Relaxed structures: R-3m RbDyS2(10-14) on P21/c La2SiO5(010)

5 cells of RbDyS2(10-14) on 3 of La2SiO5(010), with [12-3-1] along [101]; the film is strained by +4.2% and −1.6% in the plane and −0.2% along its normal. The learned potential PET-MAD placed the film on the substrate, for up to three pairs of terminations. DFT then relaxed up to 6 Å on each side of the interface, with the rest of the substrate held and the rest of the film rigid, and the same atoms of each slab alone.

The interface (35 Dy, 60 La, 150 O, 35 Rb, 70 S and 30 Si atoms), relaxed in r2SCAN+rVV10:
380
Lattice="4.0497 8.7938 0 -16.9854 8.7938 0 0 0 51.84" pbc="T T F"
O -0.281 3.738 6.555
O -10.254 12.532 6.555
O -3.242 12.532 6.555
O -0.182 1.078 7.342
O -10.156 9.871 7.342
O -3.144 9.871 7.342
O -12.997 7.808 7.351
O -5.986 7.808 7.351
O 1.026 7.808 7.351
La -15.125 8.633 7.399
La -8.114 8.633 7.399
La -1.102 8.633 7.399
La -6.093 5.48 7.602
La 0.918 5.48 7.602
La -9.056 14.274 7.602
Si -0.38 2.646 7.709
Si -10.353 11.44 7.709
Si -3.342 11.44 7.709
O -8.259 6.298 7.787
O -1.247 6.297 7.787
O -11.221 15.091 7.787
O -3.746 5.423 8.139
O -13.719 14.217 8.139
O -6.708 14.217 8.139
O -1.72 2.622 8.708
O -11.694 11.416 8.708
O -4.682 11.416 8.708
O 0.806 3.132 8.767
O -9.168 11.926 8.767
O -2.156 11.926 8.767
Si -9.469 6.111 8.857
Si -2.457 6.111 8.857
Si -12.431 14.904 8.857
La -11.827 8.936 9.034
La -4.815 8.936 9.034
La 2.197 8.936 9.034
O -14.19 9.734 9.156
O -7.178 9.734 9.156
O -0.166 9.734 9.156
O -9.674 7.703 9.269
O -2.663 7.703 9.269
O -12.636 16.497 9.269
La -3.915 3.392 9.548
La -13.889 12.186 9.548
La -6.877 12.186 9.548
O -9.116 5.214 10.157
O -2.104 5.214 10.157
O -5.683 5.254 10.193
O 1.329 5.254 10.193
O -12.078 14.008 10.157
O -8.645 14.048 10.193
La -0.475 3.397 10.915
La -10.449 12.191 10.915
La -3.437 12.191 10.915
O -0.666 0.999 11.076
O -13.076 7.767 11.052
O -6.064 7.767 11.052
O 0.948 7.767 11.052
La -15.411 8.869 11.099
La -8.399 8.869 11.099
La -1.387 8.869 11.099
O -10.639 9.793 11.076
O -3.628 9.793 11.076
Si -5.89 6.204 11.473
Si 1.122 6.204 11.473
O -15.268 11.365 11.527
O -8.256 11.365 11.527
O -1.245 11.365 11.527
Si -8.852 14.997 11.473
O -2.82 3.191 11.791
O -12.793 11.985 11.791
O -5.782 11.985 11.791
O -7.142 5.589 12.331
O -0.131 5.589 12.331
O -10.104 14.383 12.331
Si -4.097 2.626 12.635
O -11.675 6.218 12.581
O -4.664 6.218 12.581
O 2.348 6.218 12.581
Si -14.071 11.42 12.635
Si -7.059 11.42 12.635
O -9.314 7.8 12.999
O -2.303 7.8 12.999
La -11.579 8.693 12.986
La -4.567 8.693 12.986
La 2.444 8.692 12.986
O -13.874 9.844 13.044
O -6.862 9.844 13.044
O 0.149 9.844 13.044
O -12.276 16.594 12.999
La -9.478 5.372 13.205
La -2.466 5.372 13.205
La -12.44 14.166 13.205
O -4.335 3.582 13.906
O -0.83 3.582 13.945
O -14.309 12.375 13.906
O -10.803 12.375 13.945
O -7.297 12.375 13.906
O -3.792 12.375 13.945
La -5.972 5.372 14.647
La 1.04 5.372 14.647
La -8.934 14.166 14.647
O -0.394 1.05 14.808
O -10.368 9.844 14.808
O -3.356 9.844 14.808
O -12.82 7.8 14.853
O -5.808 7.8 14.853
O 1.203 7.8 14.853
La -15.085 8.693 14.866
La -8.073 8.693 14.866
La -1.062 8.693 14.866
Si -0.591 2.627 15.217
Si -10.565 11.42 15.217
Si -3.553 11.42 15.217
O -8.17 6.218 15.271
O -1.158 6.218 15.271
O -11.132 15.012 15.271
O -10.648 5.589 15.521
O -3.636 5.59 15.521
O -13.61 14.383 15.521
O 0.674 3.204 16.082
O -9.299 11.998 16.082
O -2.288 11.998 16.082
O -1.804 2.575 16.332
O -11.778 11.369 16.332
O -4.766 11.369 16.332
Si -9.383 6.167 16.386
Si -2.371 6.167 16.386
Si -12.345 14.961 16.386
La -11.874 8.895 16.736
La -4.862 8.895 16.736
La 2.149 8.895 16.736
O -14.139 9.788 16.75
O -7.127 9.788 16.75
O -0.116 9.788 16.75
O -9.579 7.744 16.795
O -2.568 7.744 16.795
O -12.541 16.538 16.795
La -4.002 3.422 16.956
La -13.975 12.216 16.956
La -6.964 12.216 16.956
O -9.144 5.212 17.657
O -5.638 5.212 17.696
O -2.132 5.212 17.657
O 1.373 5.212 17.696
O -12.106 14.006 17.657
O -8.6 14.006 17.696
La -0.496 3.422 18.397
La -10.47 12.216 18.397
La -3.458 12.216 18.397
O -0.659 0.994 18.604
O -13.085 7.744 18.558
O -6.073 7.744 18.558
O 0.938 7.744 18.558
La -15.38 8.895 18.617
La -8.368 8.895 18.617
La -1.357 8.895 18.617
O -10.633 9.788 18.604
O -3.622 9.788 18.604
Si -5.877 6.167 18.967
Si 1.135 6.167 18.967
O -15.284 11.369 19.021
O -8.272 11.369 19.021
O -1.26 11.369 19.021
Si -8.839 14.961 18.967
O -2.831 3.204 19.271
O -12.805 11.998 19.271
O -5.793 11.998 19.271
O -7.154 5.545 19.803
O -0.127 5.554 19.826
O -10.082 14.277 19.854
Si -4.084 2.594 20.134
O -11.711 6.248 20.11
O -4.692 6.214 20.091
O 2.329 6.234 20.09
Si -14.068 11.422 20.132
Si -7.052 11.427 20.136
O -2.294 7.793 20.53
O -9.366 7.863 20.464
La -4.543 8.717 20.537
La 2.455 8.723 20.523
O -6.843 9.862 20.542
O -12.288 16.616 20.482
La -11.554 8.768 20.578
O 0.147 9.823 20.555
O -13.865 9.863 20.568
La -9.52 5.422 20.653
La -2.492 5.39 20.703
La -12.475 14.223 20.716
O -4.284 3.54 21.419
O -14.297 12.405 21.386
O -7.274 12.411 21.39
O -0.932 3.672 21.689
O -4.039 12.494 21.757
La -6.1 5.401 22.061
La 0.949 5.374 22.105
La -8.985 14.186 22.146
O -3.302 9.969 22.249
O -10.278 10.087 22.244
O -0.318 1.143 22.302
O -11.43 12.465 22.277
O -5.851 7.832 22.392
O 1.176 7.799 22.416
La -8.154 8.858 22.422
O -12.743 7.767 22.48
La -15.08 8.788 22.485
O -8.268 6.377 22.558
La -1.138 8.705 22.552
O -11.164 15.149 22.712
O -3.769 5.673 22.814
Si -0.468 2.682 22.898
Si -3.489 11.47 22.893
O -13.699 14.543 22.949
O -1.241 6.21 22.99
O -10.718 5.599 23.179
Si -10.492 11.446 23.156
O -6.166 3.344 23.468
O 0.91 3.31 23.532
O -9.094 12.206 23.558
Si -9.358 6.323 23.784
Si -12.405 15.118 23.795
Si -2.642 6.271 23.853
La -13.512 12.129 23.907
La -3.853 3.304 23.999
O -9.68 7.882 24.046
O -1.597 2.449 24.059
O -2.855 7.843 24.134
O -13.89 9.92 24.108
O -4.522 11.191 24.139
La -4.998 8.81 24.245
La 2.172 8.829 24.209
O 0.054 9.845 24.213
O -7.031 9.975 24.17
La -6.642 12.175 24.245
O -12.587 16.672 24.191
La -11.926 8.623 24.459
O -11.355 10.953 24.463
O -8.766 5.404 24.959
O -12.22 14.057 24.993
O -2.885 5.297 25.122
Rb -16.158 10.229 26.328
S -13.958 7.514 26.659
S -5.764 7.477 26.703
S 2.562 7.549 26.86
Rb -8.202 10.009 26.871
Dy -7.992 5.702 26.965
Rb -3.5 10.267 27.044
S -10.195 7.526 27.07
Dy -12.129 14.587 27.094
S -5.634 3.969 27.244
Dy -3.44 5.769 27.201
S -1.42 7.546 27.157
Rb 0.457 10.144 27.258
Rb -12.13 10.359 27.313
S -6.085 12.582 27.305
S -14.289 12.742 27.274
Dy 0.527 5.765 27.426
S -1.409 3.848 27.485
S -10.064 12.751 27.459
Dy -8.059 14.549 27.514
S -7.884 5.697 29.776
S -12.205 14.558 29.89
S -3.629 5.74 29.951
S 0.626 5.752 30.017
Rb -5.825 8.32 29.987
Rb -14.254 8.373 30.049
Dy -5.712 3.959 30.066
Rb 2.661 8.385 30.066
Dy -5.862 12.645 30.136
Dy -14.273 12.713 30.128
S -8.004 14.539 30.081
Dy -1.515 3.884 30.159
Rb -9.968 8.305 30.192
Rb -1.601 8.309 30.236
Dy -10.117 12.708 30.167
S -3.752 10.884 30.321
S -3.622 2.104 30.374
S 0.643 2.108 30.354
S -12.178 10.889 30.385
S -7.98 10.879 30.352
S -5.718 3.982 32.875
S -1.511 3.982 32.875
S -14.289 12.776 32.875
S -10.082 12.776 32.875
S -5.875 12.776 32.875
Dy -3.596 2.154 33.107
Dy 0.611 2.154 33.107
Rb -12.088 6.551 33.107
Rb -7.881 6.551 33.107
Rb -3.674 6.551 33.107
Rb 0.533 6.551 33.107
Dy -12.167 10.947 33.107
Dy -7.96 10.947 33.107
Dy -3.753 10.947 33.107
Rb -12.246 15.344 33.107
S -14.252 9.119 33.338
S -10.045 9.119 33.338
S -5.838 9.119 33.338
S -1.631 9.119 33.338
S 2.576 9.119 33.338
S -3.582 2.18 35.854
S 0.625 2.18 35.854
S -12.154 10.973 35.854
S -7.947 10.973 35.854
S -3.74 10.973 35.854
Rb -5.746 4.748 36.085
Rb -1.539 4.748 36.085
Dy -14.239 9.145 36.085
Dy -10.031 9.145 36.085
Dy -5.824 9.145 36.085
Dy -1.617 9.145 36.085
Dy 2.59 9.145 36.085
Rb -14.317 13.542 36.085
Rb -10.11 13.542 36.085
Rb -5.903 13.542 36.085
S -12.116 7.316 36.317
S -7.909 7.316 36.317
S -3.702 7.316 36.317
S 0.505 7.316 36.317
S -12.273 16.11 36.317
S -14.225 9.171 38.832
S -10.018 9.171 38.832
S -5.811 9.171 38.832
S -1.604 9.171 38.832
S 2.603 9.171 38.832
Rb -3.61 2.945 39.063
Rb 0.597 2.945 39.063
Dy -12.103 7.342 39.063
Dy -7.896 7.342 39.063
Dy -3.689 7.342 39.063
Dy 0.518 7.342 39.063
Rb -12.181 11.739 39.063
Rb -7.974 11.739 39.063
Rb -3.767 11.739 39.063
Dy -12.26 16.136 39.063
S -9.98 5.514 39.295
S -5.773 5.514 39.295
S -1.566 5.514 39.295
S -14.345 14.308 39.295
S -10.138 14.308 39.295
S -12.101 7.397 41.838
S -7.894 7.397 41.838
S -3.687 7.397 41.838
S 0.52 7.397 41.838
S -12.258 16.19 41.838
Rb -1.482 1.122 42.065
Dy -9.984 5.6 42.061
Dy -5.777 5.6 42.061
Dy -1.57 5.6 42.061
Rb -14.26 9.916 42.065
Rb -10.053 9.916 42.065
Rb -5.846 9.916 42.065
Rb -1.639 9.916 42.065
Dy -14.348 14.394 42.061
Dy -10.141 14.394 42.061
S -3.656 3.724 42.179
S 0.551 3.724 42.179
S -12.228 12.517 42.179
S -8.021 12.518 42.179
S -3.814 12.517 42.179
Dy -3.651 3.632 44.803
Dy 0.556 3.632 44.803
S -9.978 5.517 44.802
S -5.771 5.517 44.802
S -1.564 5.517 44.802
Dy -12.222 12.426 44.803
Dy -8.015 12.426 44.803
Dy -3.808 12.426 44.803
S -14.342 14.311 44.802
S -10.135 14.311 44.802
S -1.536 1.959 45.237
S -14.314 10.753 45.237
S -10.107 10.753 45.237
S -5.9 10.753 45.237
S -1.693 10.753 45.237
Rb -12.136 8.094 45.274
Rb -7.929 8.094 45.274
Rb -3.722 8.094 45.274
Rb 0.485 8.094 45.274
Rb -12.293 16.888 45.274

The strained slab of R-3m RbDyS2(10-14) alone (35 Dy, 35 Rb and 70 S atoms), relaxed in r2SCAN+rVV10:
140
Lattice="4.0497 8.7938 0 -16.9854 8.7938 0 0 0 32" pbc="T T F"
Rb -16.332 10.186 6.814
Rb -12.122 10.182 6.838
Rb -7.915 10.184 6.815
Rb -3.708 10.184 6.819
Rb 0.499 10.184 6.827
S -14.155 7.52 6.882
S -9.947 7.52 6.882
S -5.741 7.52 6.881
S -1.534 7.52 6.881
S 2.674 7.52 6.88
S -5.715 3.968 7.304
S -1.508 3.969 7.304
Dy -7.837 5.844 7.31
Dy -3.63 5.845 7.311
Dy 0.578 5.845 7.31
S -14.286 12.763 7.304
S -10.079 12.763 7.304
S -5.872 12.762 7.303
Dy -12.201 14.639 7.31
Dy -7.994 14.638 7.31
S -7.83 5.758 9.916
S -3.623 5.759 9.916
S 0.585 5.76 9.916
S -12.194 14.553 9.916
S -7.986 14.553 9.916
Dy -5.71 3.888 10.04
Dy -1.503 3.888 10.04
Rb -14.208 8.363 10.045
Rb -9.998 8.364 10.045
Rb -5.794 8.364 10.046
Rb -1.586 8.365 10.045
Rb 2.623 8.365 10.044
Dy -14.282 12.683 10.04
Dy -10.074 12.682 10.041
Dy -5.867 12.682 10.04
S -3.593 2.1 10.258
S 0.614 2.101 10.258
S -12.164 10.894 10.258
S -7.958 10.894 10.258
S -3.75 10.894 10.258
S -5.712 3.983 12.796
S -1.504 3.983 12.796
S -14.283 12.777 12.796
S -10.076 12.777 12.796
S -5.869 12.777 12.796
Dy -3.589 2.155 13.027
Dy 0.618 2.155 13.027
Rb -12.082 6.552 13.027
Rb -7.875 6.552 13.027
Rb -3.668 6.552 13.027
Rb 0.539 6.552 13.027
Dy -12.16 10.949 13.027
Dy -7.954 10.949 13.027
Dy -3.746 10.949 13.027
Rb -12.239 15.346 13.027
S -14.245 9.12 13.259
S -10.038 9.12 13.259
S -5.831 9.12 13.259
S -1.624 9.12 13.259
S 2.583 9.12 13.259
S -3.576 2.181 15.774
S 0.631 2.181 15.774
S -12.147 10.975 15.774
S -7.94 10.975 15.774
S -3.733 10.975 15.774
Rb -5.739 4.749 16.006
Rb -1.532 4.749 16.006
Dy -14.232 9.146 16.006
Dy -10.025 9.146 16.006
Dy -5.818 9.146 16.006
Dy -1.611 9.146 16.006
Dy 2.596 9.146 16.006
Rb -14.31 13.543 16.006
Rb -10.103 13.543 16.006
Rb -5.896 13.543 16.006
S -12.109 7.318 16.237
S -7.902 7.318 16.237
S -3.695 7.318 16.237
S 0.512 7.318 16.237
S -12.267 16.111 16.237
S -14.218 9.172 18.753
S -10.011 9.172 18.753
S -5.804 9.172 18.753
S -1.597 9.172 18.753
S 2.61 9.172 18.753
Rb -3.603 2.946 18.984
Rb 0.604 2.946 18.984
Dy -12.096 7.343 18.984
Dy -7.889 7.343 18.984
Dy -3.682 7.343 18.984
Dy 0.525 7.343 18.984
Rb -12.175 11.74 18.984
Rb -7.968 11.74 18.984
Rb -3.761 11.74 18.984
Dy -12.253 16.137 18.984
S -9.974 5.515 19.216
S -5.767 5.515 19.216
S -1.56 5.515 19.216
S -14.338 14.309 19.216
S -10.131 14.309 19.216
S -12.094 7.398 21.758
S -7.887 7.398 21.758
S -3.68 7.398 21.758
S 0.527 7.398 21.758
S -12.252 16.192 21.758
Rb -1.475 1.123 21.985
Dy -9.977 5.601 21.982
Dy -5.77 5.601 21.982
Dy -1.563 5.601 21.982
Rb -14.254 9.917 21.985
Rb -10.047 9.917 21.985
Rb -5.84 9.917 21.985
Rb -1.633 9.917 21.985
Dy -14.341 14.395 21.982
Dy -10.134 14.395 21.982
S -3.65 3.725 22.1
S 0.557 3.725 22.1
S -12.221 12.519 22.1
S -8.014 12.519 22.1
S -3.807 12.519 22.1
Dy -3.644 3.634 24.723
Dy 0.563 3.634 24.723
S -9.971 5.518 24.722
S -5.764 5.518 24.722
S -1.557 5.518 24.722
Dy -12.216 12.427 24.723
Dy -8.009 12.427 24.723
Dy -3.802 12.427 24.723
S -14.335 14.312 24.722
S -10.128 14.312 24.722
S -1.529 1.96 25.157
Rb -12.129 8.095 25.195
Rb -7.922 8.095 25.195
Rb -3.715 8.095 25.195
Rb 0.492 8.095 25.195
S -14.307 10.754 25.157
S -10.1 10.754 25.157
S -5.893 10.754 25.157
S -1.686 10.754 25.157
Rb -12.286 16.889 25.195
